Relaxed structures from a DFT study of interstitial C in SiC (P63mc)

They can include metastable forms and reference structures, such as a clean host or a free molecule. Learned potentials proposed many of the starting structures, and made any amorphous part.

A periodic cell (C201Si200, charge +2), relaxed in HSE06:
401
Lattice="15.3638 0 0 -7.6819 13.3055 0 0 0 20.1123" pbc="T T T"
C 0 0.002 1.883
C 3.065 0.009 1.868
C 6.158 0.012 1.868
C 9.224 0.003 1.881
C 12.294 0.002 1.884
C -1.535 2.662 1.885
C 1.536 2.663 1.884
C 4.609 2.664 1.882
C 7.687 2.666 1.88
C 10.757 2.663 1.884
C -3.071 5.322 1.883
C 0.001 5.322 1.884
C 3.073 5.323 1.884
C 6.146 5.323 1.884
C 9.221 5.324 1.884
C -4.608 7.981 1.881
C -1.532 7.972 1.868
C 1.538 7.983 1.882
C 4.61 7.983 1.884
C 7.682 7.984 1.884
C -6.147 10.647 1.881
C -3.066 10.649 1.894
C 0.017 10.65 1.868
C 3.079 10.647 1.88
C 6.148 10.646 1.884
Si 0 1.776 2.51
Si 3.072 1.782 2.506
Si 6.151 1.788 2.5
Si 9.222 1.778 2.508
Si 12.293 1.775 2.511
Si -1.535 4.434 2.51
Si 1.538 4.436 2.509
Si 4.609 4.438 2.51
Si 7.683 4.439 2.507
Si 10.756 4.435 2.509
Si -3.071 7.092 2.501
Si 0.006 7.092 2.506
Si 3.075 7.096 2.51
Si 6.145 7.096 2.51
Si 9.215 7.095 2.507
Si -4.624 9.749 2.482
Si -1.501 9.741 2.45
Si 1.551 9.756 2.5
Si 4.613 9.756 2.507
Si 7.678 9.756 2.507
Si -6.148 12.423 2.501
Si 0.009 12.424 2.496
Si 3.078 12.42 2.508
Si 6.146 12.42 2.509
Si -3.07 12.458 2.45
C 0.001 1.775 4.405
C 3.073 1.774 4.406
C 6.152 1.791 4.396
C 9.221 1.778 4.403
C 12.293 1.775 4.405
C -1.536 4.436 4.405
C 1.537 4.436 4.404
C 4.608 4.436 4.405
C 7.682 4.442 4.4
C 10.755 4.437 4.405
C -3.071 7.096 4.401
C 0 7.096 4.406
C 3.072 7.096 4.405
C 6.145 7.096 4.404
C 9.22 7.102 4.404
C -1.483 9.735 4.35
C -4.6 9.763 4.405
C 1.554 9.755 4.396
C 4.615 9.755 4.4
C 7.687 9.756 4.404
C -6.146 12.421 4.401
C 0.006 12.422 4.398
C 3.077 12.419 4.403
C 6.147 12.418 4.405
C -3.065 12.477 4.35
Si -3.019 10.675 4.673
Si 3.06 0.006 5.012
Si 6.17 0.031 5
Si 9.231 0.007 5.021
Si 12.294 0.003 5.025
Si 15.358 0.004 5.023
Si -1.537 2.661 5.025
Si 1.534 2.665 5.022
Si 4.609 2.666 5.023
Si 7.69 2.674 5.019
Si 10.758 2.663 5.025
Si 0.002 5.318 5.022
Si 3.072 5.322 5.025
Si 6.144 5.323 5.024
Si 9.217 5.321 5.021
Si 12.291 5.315 5.023
Si -1.538 7.969 5.012
Si 1.54 7.982 5.023
Si 4.609 7.982 5.024
Si 7.678 7.981 5.024
Si 10.758 7.969 5.016
Si 3.087 10.645 5.019
Si 6.144 10.644 5.021
Si 0.039 10.65 5
Si 9.207 10.655 5.016
C -2.625 10.903 6.529
C 9.228 0.006 6.912
C 12.293 0 6.913
C 15.359 0 6.915
C 6.177 0.067 6.9
C -1.536 2.662 6.913
C 1.536 2.665 6.91
C 4.605 2.656 6.913
C 7.687 2.681 6.907
C 10.756 2.664 6.913
C 0.003 5.32 6.91
C 3.07 5.321 6.912
C 6.137 5.318 6.911
C 9.201 5.308 6.909
C 12.288 5.319 6.914
C 10.706 7.926 6.911
C -1.549 7.989 6.916
C 1.529 7.983 6.913
C 4.601 7.978 6.911
C 7.666 7.974 6.914
C 0.073 10.639 6.9
C 3.092 10.64 6.907
C 6.124 10.637 6.909
C 9.144 10.631 6.911
C -4.611 13.293 6.916
C -3.52 10.387 7.241
Si 1.518 0.908 7.547
Si 7.719 0.937 7.546
Si 10.765 0.894 7.544
Si 13.822 0.892 7.545
Si -0.002 3.547 7.545
Si 9.219 3.547 7.545
Si 12.293 3.542 7.545
Si 3.071 3.551 7.545
Si 6.143 3.55 7.544
Si -1.528 6.183 7.547
Si 1.538 6.207 7.545
Si 4.604 6.207 7.544
Si 7.669 6.199 7.546
Si 10.725 6.153 7.548
Si 3.073 8.867 7.544
Si 6.13 8.864 7.546
Si 1.598 11.539 7.546
Si 4.609 11.533 7.545
Si 7.618 11.535 7.548
Si 4.609 0.896 7.559
Si 9.181 8.849 7.56
Si 0.008 8.866 7.559
Si -1.267 11.687 7.581
Si -3.126 8.591 7.667
Si -4.879 11.625 7.667
C 1.532 0.889 9.437
C 4.606 0.885 9.443
C 7.684 0.89 9.434
C 10.756 0.888 9.434
C 13.826 0.888 9.435
C -0.002 3.548 9.435
C 3.071 3.547 9.435
C 6.144 3.546 9.435
C 9.217 3.546 9.435
C 12.29 3.547 9.435
C -1.537 6.205 9.437
C 1.534 6.208 9.435
C 4.606 6.208 9.434
C 7.678 6.206 9.436
C 10.747 6.2 9.438
C -0.004 8.869 9.443
C 3.07 8.87 9.435
C 6.14 8.869 9.436
C 9.213 8.868 9.446
C -1.531 11.535 9.414
C 1.54 11.532 9.434
C 4.606 11.532 9.435
C 7.67 11.53 9.438
C -3.078 8.835 9.491
C -4.642 11.545 9.491
Si 3.064 0.029 10.092
Si 6.147 0.017 10.07
Si 9.224 0.004 10.062
Si 12.29 0 10.061
Si 15.356 0.002 10.065
Si 1.533 2.667 10.063
Si 4.607 2.669 10.063
Si 7.681 2.666 10.064
Si 10.754 2.661 10.061
Si 13.826 2.661 10.061
Si 0.003 5.317 10.063
Si 3.072 5.322 10.06
Si 6.14 5.321 10.061
Si 9.208 5.314 10.066
Si 12.289 5.314 10.065
Si -1.516 7.962 10.092
Si 1.542 7.978 10.063
Si 4.605 7.98 10.061
Si 7.667 7.975 10.066
Si 10.725 7.959 10.095
Si -3.076 10.643 10.061
Si 0.015 10.638 10.07
Si 3.076 10.642 10.064
Si 6.133 10.64 10.066
Si 9.182 10.631 10.095
C 6.145 -0.001 11.943
C 9.218 0 11.942
C 12.29 0 11.943
C 15.362 0 11.945
C -1.538 2.661 11.943
C 1.535 2.661 11.944
C 4.607 2.661 11.944
C 7.68 2.661 11.944
C 10.754 2.661 11.943
C -0.001 5.321 11.944
C 3.071 5.321 11.943
C 6.143 5.321 11.943
C 9.215 5.32 11.946
C 12.289 5.321 11.945
C 1.535 7.982 11.944
C 4.606 7.982 11.943
C 7.677 7.981 11.947
C -3.072 10.645 11.934
C -0.001 10.646 11.943
C 3.071 10.644 11.944
C 6.142 10.643 11.946
C 3.07 0.005 11.959
C -1.534 7.979 11.959
C 10.747 7.978 11.961
C 9.209 10.641 11.961
Si -0.002 1.775 12.576
Si 3.071 1.782 12.583
Si 6.145 1.777 12.576
Si 9.218 1.775 12.575
Si 12.29 1.774 12.574
Si -1.537 4.433 12.576
Si 1.536 4.435 12.576
Si 4.607 4.436 12.575
Si 7.678 4.434 12.577
Si 10.752 4.433 12.576
Si -3.074 7.09 12.584
Si 0.005 7.091 12.583
Si 3.072 7.094 12.576
Si 6.14 7.093 12.577
Si 9.208 7.09 12.586
Si -4.613 9.755 12.58
Si -1.534 9.756 12.578
Si 1.538 9.755 12.576
Si 4.606 9.755 12.577
Si 7.671 9.752 12.586
Si -6.152 12.421 12.584
Si -3.073 12.421 12.578
Si 0.003 12.421 12.576
Si 3.073 12.418 12.575
Si 6.142 12.418 12.576
C -0.001 1.774 14.464
C 3.072 1.776 14.468
C 6.145 1.774 14.463
C 9.218 1.774 14.462
C 12.291 1.774 14.463
C -1.537 4.435 14.464
C 1.536 4.435 14.464
C 4.608 4.435 14.464
C 7.68 4.435 14.464
C 10.753 4.435 14.464
C -3.074 7.095 14.468
C 0.001 7.095 14.468
C 3.072 7.096 14.464
C 6.144 7.095 14.465
C 9.215 7.095 14.47
C -4.609 9.758 14.465
C -1.537 9.758 14.463
C 1.535 9.757 14.463
C 4.608 9.756 14.464
C 7.679 9.756 14.47
C -6.147 12.419 14.468
C -3.073 12.418 14.463
C 0 12.419 14.462
C 3.073 12.418 14.462
C 6.145 12.418 14.464
Si 3.072 0.001 15.086
Si 6.146 0.001 15.085
Si 9.22 0.001 15.084
Si 12.29 0.001 15.085
Si 15.361 0.001 15.087
Si -1.537 2.661 15.086
Si 1.535 2.663 15.087
Si 4.609 2.663 15.087
Si 7.682 2.662 15.085
Si 10.755 2.661 15.085
Si 0 5.32 15.087
Si 3.072 5.322 15.086
Si 6.144 5.322 15.087
Si 9.217 5.32 15.088
Si 12.29 5.32 15.087
Si -1.536 7.982 15.086
Si 1.538 7.983 15.087
Si 4.608 7.983 15.087
Si 7.678 7.981 15.09
Si 10.753 7.982 15.088
Si -3.073 10.645 15.087
Si 0.001 10.645 15.085
Si 3.073 10.645 15.085
Si 6.143 10.644 15.088
Si 9.216 10.644 15.088
C -0.001 0 16.97
C 3.073 0.001 16.97
C 6.147 0.001 16.969
C 9.22 0.001 16.967
C 12.291 0.001 16.97
C -1.536 2.661 16.97
C 1.536 2.662 16.97
C 4.61 2.663 16.97
C 7.682 2.663 16.969
C 10.755 2.662 16.97
C -3.073 5.322 16.97
C 0.001 5.322 16.97
C 3.073 5.323 16.97
C 6.145 5.323 16.971
C 9.218 5.322 16.971
C -4.609 7.984 16.971
C -1.536 7.984 16.97
C 1.538 7.983 16.97
C 4.609 7.983 16.971
C 7.681 7.983 16.973
C -6.145 10.644 16.971
C -3.072 10.645 16.97
C 0.001 10.645 16.969
C 3.074 10.645 16.969
C 6.145 10.645 16.971
Si 1.534 0.889 17.594
Si 4.61 0.89 17.594
Si 7.685 0.889 17.592
Si 10.756 0.888 17.596
Si 13.827 0.888 17.597
Si 0 3.548 17.598
Si 3.073 3.549 17.597
Si 6.146 3.549 17.597
Si 9.219 3.549 17.597
Si 12.291 3.548 17.597
Si -1.536 6.207 17.594
Si 1.537 6.209 17.597
Si 4.609 6.21 17.598
Si 7.681 6.209 17.599
Si 10.755 6.208 17.597
Si -3.073 8.871 17.595
Si 0.002 8.87 17.594
Si 3.074 8.871 17.597
Si 6.145 8.871 17.599
Si 9.217 8.87 17.597
Si -4.609 11.532 17.595
Si -1.535 11.533 17.593
Si 1.54 11.534 17.592
Si 4.61 11.533 17.597
Si 7.681 11.532 17.597
C 1.534 0.89 19.485
C 4.61 0.889 19.485
C 7.688 0.891 19.484
C 10.758 0.889 19.489
C 13.828 0.888 19.49
C 0 3.549 19.49
C 3.073 3.549 19.489
C 6.147 3.549 19.489
C 9.221 3.55 19.489
C 12.292 3.548 19.49
C -1.535 6.206 19.485
C 1.537 6.209 19.489
C 4.61 6.21 19.49
C 7.683 6.21 19.491
C 10.756 6.209 19.489
C -3.071 8.871 19.49
C 0.002 8.871 19.485
C 3.074 8.871 19.489
C 6.146 8.871 19.491
C 9.219 8.871 19.49
C -4.608 11.533 19.49
C -1.534 11.533 19.487
C 1.542 11.535 19.483
C 4.612 11.533 19.489
C 7.683 11.533 19.489
Si -0.001 0.002 20.106
Si 3.069 0.007 20.093
Si 6.153 0.007 20.092
Si 9.223 0.003 20.103
Si 12.293 0.002 20.108
Si -1.536 2.662 20.108
Si 1.536 2.663 20.107
Si 4.61 2.664 20.105
Si 7.685 2.665 20.104
Si 10.757 2.662 20.108
Si -3.072 5.321 20.106
Si 0.002 5.322 20.107
Si 3.074 5.323 20.108
Si 6.146 5.323 20.108
Si 9.219 5.323 20.107
Si -4.61 7.982 20.101
Si -1.533 7.977 20.093
Si 1.539 7.983 20.105
Si 4.61 7.983 20.108
Si 7.681 7.983 20.107
Si -6.147 10.645 20.101
Si -3.07 10.646 20.097
Si 0.01 10.647 20.092
Si 3.077 10.646 20.104
Si 6.146 10.645 20.107

A periodic cell (C201Si200, charge +1, net moment 1 μB), relaxed in HSE06:
401
Lattice="15.3638 0 0 -7.6819 13.3055 0 0 0 20.1123" pbc="T T T"
Si 1.532 2.665 -0.002
Si 4.604 2.661 -0.002
Si 13.823 2.665 -0.002
Si -3.08 5.335 0
Si -0.005 5.324 0.001
Si 3.065 5.322 -0.002
Si -1.552 7.979 0.008
Si 0 10.647 0
C 10.294 7.719 1.49
C 0.001 0.001 1.882
C 3.077 0.01 1.886
C 6.169 0.024 1.881
C 9.229 0 1.884
C 7.671 2.631 1.88
C 1.533 2.664 1.886
C 4.606 2.66 1.886
C 10.76 2.658 1.886
C 13.826 2.661 1.885
C 9.168 5.209 1.871
C -3.083 5.345 1.904
C -0.002 5.325 1.892
C 3.066 5.322 1.886
C 6.133 5.311 1.884
C -1.479 7.993 1.901
C 1.554 7.989 1.885
C 4.593 7.984 1.88
C 7.621 7.975 1.867
C -6.117 10.635 1.878
C 3.085 10.646 1.884
C 6.163 10.638 1.883
C -2.999 10.743 1.881
C 0.02 10.653 1.888
C 4.617 13.302 1.885
C -4.162 8.246 2.267
Si 0.001 1.775 2.517
Si 3.069 1.782 2.516
Si 6.145 1.775 2.516
Si 9.22 1.769 2.516
Si 12.294 1.768 2.517
Si -1.531 4.423 2.523
Si 1.535 4.434 2.518
Si 4.597 4.43 2.515
Si 7.642 4.373 2.517
Si 10.749 4.42 2.531
Si 9.003 6.917 2.513
Si 0.048 7.099 2.525
Si 3.073 7.095 2.516
Si 6.099 7.087 2.512
Si 7.696 9.748 2.52
Si -1.504 9.78 2.531
Si 1.553 9.762 2.517
Si 4.617 9.757 2.514
Si -6.146 12.434 2.512
Si 0.013 12.428 2.517
Si 3.081 12.418 2.515
Si 6.151 12.415 2.514
Si -3.036 12.485 2.518
Si -4.513 10.006 2.601
Si -2.861 7.03 2.682
C 0.005 1.771 4.407
C 3.075 1.776 4.407
C 6.149 1.777 4.408
C 9.222 1.773 4.408
C 12.296 1.771 4.408
C -1.527 4.426 4.415
C 1.54 4.434 4.409
C 4.609 4.434 4.406
C 7.681 4.427 4.407
C 10.764 4.432 4.419
C 0.021 7.096 4.416
C 3.082 7.095 4.408
C 6.15 7.093 4.402
C 9.227 7.081 4.37
C -1.527 9.757 4.422
C 1.546 9.758 4.409
C 4.618 9.755 4.405
C 7.697 9.754 4.408
C -6.14 12.421 4.405
C -3.06 12.433 4.411
C 0.007 12.421 4.409
C 3.079 12.418 4.406
C 6.153 12.415 4.405
C -3.007 7.061 4.514
C -4.592 9.799 4.453
Si 0.003 0 5.03
Si 3.079 0.006 5.032
Si 6.157 0.008 5.037
Si 9.226 -0.001 5.031
Si -1.53 2.652 5.035
Si 1.539 2.661 5.032
Si 4.611 2.661 5.031
Si 7.685 2.656 5.035
Si 10.76 2.653 5.035
Si 0.01 5.319 5.037
Si 3.076 5.322 5.031
Si 6.145 5.318 5.03
Si 9.222 5.307 5.035
Si -4.587 7.981 5.007
Si 1.553 7.986 5.038
Si 4.615 7.983 5.031
Si 7.686 7.981 5.026
Si 0.015 10.649 5.037
Si 3.082 10.645 5.03
Si 6.152 10.643 5.029
Si 4.615 13.302 5.03
Si -3.054 5.288 5.079
Si -1.492 7.989 5.079
Si -6.149 10.659 5.052
Si -3.043 10.668 5.061
C 0.005 -0.001 6.914
C 3.077 0.001 6.915
C 6.153 0.002 6.919
C 9.224 0 6.916
C -1.532 2.658 6.919
C 1.539 2.661 6.915
C 4.612 2.661 6.915
C 7.686 2.66 6.917
C 10.759 2.657 6.918
C 0.004 5.322 6.92
C 3.076 5.322 6.915
C 6.148 5.321 6.913
C 9.222 5.321 6.913
C 12.297 5.308 6.945
C -4.606 7.982 6.899
C -1.518 7.989 6.946
C 1.545 7.985 6.921
C 4.615 7.982 6.914
C 7.69 7.979 6.907
C -6.143 10.647 6.926
C 0.009 10.646 6.921
C 3.08 10.644 6.915
C 6.152 10.643 6.913
C -3.061 10.651 6.932
C 4.615 13.303 6.915
Si 1.54 0.888 7.545
Si 4.614 0.888 7.546
Si 7.689 0.887 7.548
Si 10.76 0.884 7.547
Si 13.832 0.884 7.546
Si 0.004 3.546 7.548
Si 3.076 3.548 7.545
Si 6.148 3.547 7.544
Si 9.223 3.545 7.546
Si 1.542 6.21 7.548
Si 4.612 6.208 7.544
Si 7.684 6.206 7.543
Si 10.758 6.208 7.546
Si -3.067 8.871 7.548
Si 3.08 8.871 7.547
Si 6.151 8.869 7.541
Si 9.224 8.869 7.542
Si 1.545 11.533 7.547
Si 4.615 11.53 7.544
Si 7.683 11.533 7.55
Si 12.295 3.536 7.561
Si -1.528 6.206 7.559
Si 0.015 8.876 7.562
Si -4.604 11.536 7.551
Si -1.524 11.536 7.556
C 1.538 0.887 9.435
C 4.612 0.887 9.435
C 7.685 0.887 9.437
C 10.757 0.885 9.436
C 13.829 0.886 9.435
C 0.001 3.548 9.438
C 3.074 3.548 9.435
C 6.147 3.547 9.434
C 9.221 3.548 9.435
C 12.293 3.543 9.445
C -1.533 6.209 9.444
C 1.538 6.21 9.438
C 4.61 6.209 9.433
C 7.683 6.208 9.432
C 10.756 6.21 9.435
C -3.072 8.87 9.436
C 0.006 8.873 9.446
C 3.076 8.871 9.436
C 6.149 8.87 9.431
C 9.221 8.869 9.431
C -4.606 11.533 9.438
C -1.531 11.533 9.442
C 1.54 11.532 9.437
C 4.612 11.531 9.434
C 7.683 11.532 9.437
Si 0.001 0.001 10.057
Si 3.075 0.002 10.057
Si 6.148 0.002 10.059
Si 9.221 0 10.059
Si 12.293 -0.001 10.057
Si -1.534 2.658 10.06
Si 1.538 2.661 10.057
Si 4.61 2.661 10.056
Si 7.683 2.661 10.056
Si 10.756 2.658 10.06
Si -3.072 5.321 10.058
Si 0.003 5.321 10.061
Si 3.074 5.322 10.057
Si 6.146 5.321 10.053
Si 9.219 5.322 10.054
Si -4.608 7.983 10.056
Si -1.533 7.984 10.06
Si 1.541 7.984 10.061
Si 4.611 7.983 10.054
Si 7.684 7.982 10.053
Si -6.144 10.645 10.054
Si -3.07 10.645 10.058
Si 0.005 10.647 10.064
Si 3.076 10.645 10.058
Si 6.147 10.644 10.055
C -0.001 0.002 11.94
C 3.073 0.002 11.94
C 6.146 0.001 11.943
C 9.218 0 11.943
C 12.291 0 11.942
C -1.536 2.66 11.944
C 1.536 2.662 11.942
C 4.608 2.661 11.941
C 7.681 2.66 11.94
C 10.753 2.66 11.943
C -3.074 5.322 11.943
C 0 5.323 11.944
C 3.072 5.322 11.942
C 6.143 5.321 11.937
C 9.217 5.321 11.939
C -4.61 7.984 11.94
C -1.537 7.985 11.944
C 1.536 7.984 11.945
C 4.607 7.984 11.939
C 7.68 7.983 11.937
C -6.146 10.645 11.939
C -3.072 10.645 11.942
C 0.001 10.646 11.947
C 3.072 10.645 11.943
C 6.144 10.645 11.939
Si -0.001 1.775 12.571
Si 3.072 1.776 12.569
Si 6.144 1.775 12.569
Si 9.217 1.774 12.57
Si 12.291 1.774 12.57
Si -1.536 4.435 12.568
Si 1.536 4.435 12.571
Si 4.607 4.435 12.568
Si 7.678 4.434 12.564
Si 10.753 4.434 12.567
Si -3.074 7.097 12.568
Si -0.001 7.097 12.571
Si 3.071 7.096 12.57
Si 6.141 7.095 12.562
Si 9.216 7.096 12.563
Si -4.61 9.758 12.565
Si -1.536 9.759 12.571
Si 1.537 9.758 12.572
Si 4.608 9.757 12.568
Si 7.679 9.758 12.563
Si -6.147 12.422 12.563
Si -3.074 12.42 12.568
Si 0 12.42 12.572
Si 3.073 12.419 12.57
Si 6.145 12.419 12.568
C -0.003 1.777 14.462
C 3.069 1.777 14.461
C 6.141 1.774 14.46
C 9.215 1.774 14.462
C 12.289 1.774 14.462
C -1.538 4.435 14.459
C 1.532 4.436 14.463
C 4.603 4.435 14.46
C 7.674 4.433 14.454
C 10.751 4.434 14.458
C -3.077 7.097 14.46
C -0.005 7.097 14.464
C 3.066 7.096 14.461
C 6.135 7.093 14.451
C 9.212 7.096 14.455
C -4.613 9.759 14.457
C -1.539 9.759 14.463
C 1.534 9.758 14.464
C 4.606 9.757 14.46
C 7.677 9.759 14.453
C -6.149 12.427 14.452
C -3.076 12.42 14.46
C -0.002 12.419 14.464
C 3.071 12.419 14.462
C 6.143 12.42 14.46
Si 3.069 0.004 15.078
Si 6.142 0.001 15.08
Si 9.217 0 15.082
Si 12.289 0 15.081
Si 15.36 0.003 15.079
Si 1.533 2.663 15.082
Si 4.605 2.662 15.081
Si 7.677 2.66 15.077
Si 10.752 2.66 15.079
Si 13.824 2.662 15.082
Si -0.004 5.323 15.082
Si 3.068 5.323 15.082
Si 6.138 5.321 15.076
Si 9.209 5.318 15.066
Si 12.29 5.32 15.07
Si -1.541 7.985 15.08
Si 1.531 7.984 15.083
Si 4.602 7.983 15.077
Si 7.668 7.98 15.06
Si 10.749 7.985 15.07
Si -3.076 10.647 15.076
Si -0.002 10.645 15.082
Si 3.07 10.645 15.081
Si 6.142 10.646 15.076
Si -6.151 10.655 15.06
C 7.656 7.978 16.94
C -6.154 10.665 16.939
C 3.068 0.004 16.966
C 6.141 0 16.967
C 9.216 0 16.968
C 12.288 0.001 16.969
C 15.359 0.006 16.967
C 1.531 2.664 16.97
C 4.603 2.662 16.968
C 7.674 2.658 16.963
C 10.752 2.661 16.967
C 13.822 2.664 16.971
C -0.007 5.325 16.971
C 3.065 5.323 16.969
C 6.136 5.32 16.964
C 9.203 5.313 16.951
C 12.291 5.319 16.955
C -1.545 7.985 16.97
C 1.527 7.984 16.971
C 4.597 7.982 16.964
C 10.739 7.985 16.967
C -3.078 10.649 16.965
C -0.004 10.645 16.97
C 3.069 10.645 16.968
C 6.141 10.647 16.964
Si 10.744 6.184 17.548
Si 9.172 8.895 17.524
Si 1.532 0.891 17.595
Si 4.606 0.889 17.594
Si 7.679 0.884 17.592
Si 10.752 0.886 17.596
Si 13.823 0.891 17.596
Si 3.067 3.549 17.597
Si 6.139 3.546 17.593
Si 9.21 3.538 17.586
Si 12.286 3.549 17.597
Si -0.005 3.551 17.598
Si -1.543 6.211 17.595
Si 1.53 6.211 17.598
Si 4.6 6.209 17.593
Si 7.671 6.207 17.581
Si -3.075 8.88 17.581
Si -0.007 8.873 17.599
Si 3.063 8.872 17.594
Si 6.128 8.872 17.583
Si -4.615 11.538 17.585
Si -1.537 11.535 17.593
Si 1.534 11.532 17.596
Si 4.605 11.533 17.595
Si 7.674 11.539 17.588
C 10.733 6.171 19.437
C 9.132 8.913 19.391
C 1.533 0.891 19.489
C 4.608 0.888 19.488
C 7.681 0.88 19.483
C 10.755 0.887 19.489
C 13.823 0.893 19.489
C 3.068 3.549 19.49
C 6.141 3.545 19.487
C 9.209 3.53 19.477
C -0.006 3.552 19.492
C 12.284 3.559 19.497
C -1.547 6.213 19.493
C 1.528 6.211 19.492
C 4.6 6.209 19.488
C 7.672 6.206 19.48
C -3.107 8.871 19.498
C -0.019 8.871 19.496
C 3.059 8.872 19.486
C 6.119 8.872 19.477
C -4.613 11.538 19.482
C -1.537 11.531 19.485
C 1.535 11.531 19.489
C 4.608 11.533 19.489
C 7.677 11.54 19.486
Si 10.648 7.984 19.822
Si -0.004 0.008 20.107
Si 3.071 0.008 20.108
Si 6.147 0.003 20.107
Si 9.219 -0.001 20.109
Si 12.291 0 20.11
Si 7.673 2.648 20.105
Si 10.752 2.659 20.11
Si 6.133 5.316 20.107
Si 9.193 5.29 20.09
Si 1.528 7.985 20.11
Si 4.591 7.983 20.105
Si 7.643 7.983 20.08
Si 3.072 10.646 20.109
Si 6.143 10.645 20.106
Si -6.15 10.658 20.089
Si -3.077 10.664 20.106
